Relaxed structures from a DFT study of an interstitial O2 molecule in amorphous Ga-Zn oxide (Ga:Zn = 2:1)

They can include metastable forms and reference structures, such as a clean host or a free molecule. Learned potentials proposed many of the starting structures, and made any amorphous part.

A periodic cell (Ga48O98Zn24, charge -2), relaxed in HSE06:
170
Lattice="12.7882 0 0 0 12.7882 0 0 0 12.7882" pbc="T T T"
O 12.511 1.59 0.131
Ga 5.743 3.35 0.146
Ga 10.561 10.287 0.116
O 8.932 6.425 0.153
Ga 2.334 7.651 0.156
O 6.04 5.206 0.37
O 7.094 2.152 0.471
O 8.766 9.89 0.535
O 0.951 6.448 0.586
O 11.239 11.993 0.628
O 3.704 0.696 0.788
Zn 7.146 6.833 0.779
Zn 5.091 9.03 0.805
Ga 0.13 12.785 0.939
Ga 11.924 3.162 1.117
O 4.078 7.305 1.104
Zn 2.023 4.728 1.205
O 1.704 9.01 1.291
O 11.189 9.055 1.273
Ga 4.47 11.832 1.263
O 8.11 12.717 1.507
Zn 9.995 0.34 1.624
Ga 7.582 10.93 1.579
Ga 9.647 5.872 1.722
Zn 12.751 8.095 1.656
O 5.78 10.603 1.784
O 10.525 2.135 1.941
O 5.026 3.226 1.879
O 0.792 3.466 1.89
O 10.895 4.585 1.877
Ga 7.095 1.321 2.14
Ga 4.035 1.738 2.273
Zn 9.28 8.8 2.32
O 8.286 4.74 2.376
O 7.439 7.76 2.436
Zn 6.374 4.537 2.499
O 5.479 0.557 2.644
O 3.288 11.524 2.74
Ga 9.503 3.389 2.81
O 2.598 5.64 2.813
O 0.471 12.706 2.753
Ga 4.02 6.774 2.907
Zn 2.613 9.621 2.864
O 10.028 7.12 3
O 8.382 10.316 3.177
O 7.974 2.311 3.43
O 10.332 12.406 3.444
O 5.502 5.901 3.469
O 0.19 7.386 3.491
O 2.801 1.99 3.59
O 3.93 8.482 3.599
Zn 0.966 3.028 3.733
Ga 1.917 12.099 3.801
Ga 6.86 7.099 3.992
Ga 11.926 0.105 4.089
Ga 1.378 6.102 4.093
O 1.312 10.361 4.087
Ga 11.31 7.439 4.251
Zn 5.629 12.383 4.324
O 12.355 1.848 4.444
Ga 8.975 11.543 4.363
O 7.553 12.736 4.58
O 9.876 3.689 4.666
O 11.017 9.204 4.699
O 0.452 4.679 4.769
Ga 8.265 1.537 5.129
Ga 12.674 9.993 5.119
O 7.742 6.025 5.2
O 5.174 10.781 5.214
O 2.615 6.608 5.348
Ga 4.552 9.018 5.262
Ga 3.179 1.69 5.401
O 5.984 7.896 5.404
O 2.027 0.19 5.453
O 4.926 1.138 5.525
Ga 11.095 2.529 5.537
Ga 9.35 5.295 5.457
O 10.999 6.171 5.549
O 12.309 11.801 5.556
O 9.915 1.164 5.875
O 9.433 11.208 6.086
O 2.691 3.155 6.331
Zn 3.155 5.031 6.314
Ga 12.419 5.143 6.427
O 0.178 8.746 6.426
Zn 10.176 9.464 6.498
O 7.472 2.406 6.619
O 3.313 9.127 6.613
Zn 6.282 6.431 6.688
Zn 1.917 7.676 6.844
O 11.795 3.438 6.917
Ga 5.941 1.387 7.033
Ga 5.562 11.111 6.97
Ga 0.912 12.713 7.024
Ga 10.574 12.345 7.134
O 9.093 4.993 7.272
O 4.873 5.234 7.252
O 12.076 0.767 7.433
O 1.269 5.53 7.382
O 9.312 7.974 7.413
O 6.652 12.505 7.366
O 6.173 9.538 7.596
O 3.979 11.652 7.758
Ga 8.434 3.423 7.949
O 11.154 10.635 7.922
O 1.156 11.073 7.857
Ga 2.79 10.199 8.03
Ga 7.758 8.748 8.129
Ga 12.71 9.559 8.094
O 2.049 1.001 8.152
Zn 2.137 2.958 8.204
O 11.661 5.872 8.154
Ga 9.934 6.403 8.264
O 4.864 1.707 8.474
Ga 11.77 2.293 8.525
O 6.815 7.189 8.513
O 1.474 8.604 8.65
O 9.653 12.727 8.714
Ga 3.634 0.342 8.801
O 9.892 2.68 8.839
Zn 7.829 12.034 8.796
O 3.748 7.27 8.853
O 8.522 10.225 8.914
Ga 0.421 5.29 9.003
Ga 4.349 5.55 8.985
Zn 5.234 8.555 9.084
O 7.189 3.789 9.188
O 0.349 3.429 9.283
O 11.505 8.641 9.303
O 3.111 4.21 9.41
Ga 10.205 9.949 9.63
O 3.529 9.825 9.747
Zn 7.228 5.658 9.751
Ga 9.302 1.298 9.913
Zn 6.101 2.341 9.892
O 9.162 6.09 9.919
O 7.443 0.91 10.03
Ga 2.621 8.169 10.079
O 11.921 1.35 10.211
O 6.059 9.853 10.38
O 5.418 5.602 10.51
O 0.83 6.214 10.481
O 3.751 12.519 10.513
Zn 12.595 8.089 10.699
O 9.018 8.731 10.913
Ga 4.639 10.916 10.967
Ga 3.289 3.552 11.111
O 10.881 10.795 11.137
Ga 0.183 2.463 11.227
O 2.018 2.255 11.296
O 4.955 2.782 11.4
Ga 9.642 7.072 11.401
Zn 11.197 12.735 11.401
O 3.476 7.366 11.534
O 1.396 8.774 11.487
Ga 7.438 9.463 11.61
O 9.545 0.927 11.671
O 11.407 7.013 11.843
Zn 2.681 0.544 11.93
Ga 12.695 5.731 12.019
Zn 7.651 0.619 12.082
O 12.278 3.981 12.131
O 5.923 12.049 12.088
Ga 4.658 6.085 12.178
O 7.161 11.309 12.293
O 6.392 8.183 12.45
O 3.294 4.741 12.512
Zn 1.861 10.337 12.545
O 1.261 12.092 12.509
O 3.859 10.493 12.689
